Relaxed structures: bilayer LuHCl

The layers stand free in vacuum.

One layer alone (2 Cl, 2 H and 2 Lu atoms), relaxed in r2SCAN+rVV10:
6
Lattice="3.6095 0 0 -1.8048 3.126 0 0 0 29.16" pbc="T T F"
Cl 0 0 16.079
Lu 1.805 1.042 17.758
H 0 2.084 18.246
H 1.805 1.042 19.869
Lu 0 2.084 20.356
Cl 0 0 22.036
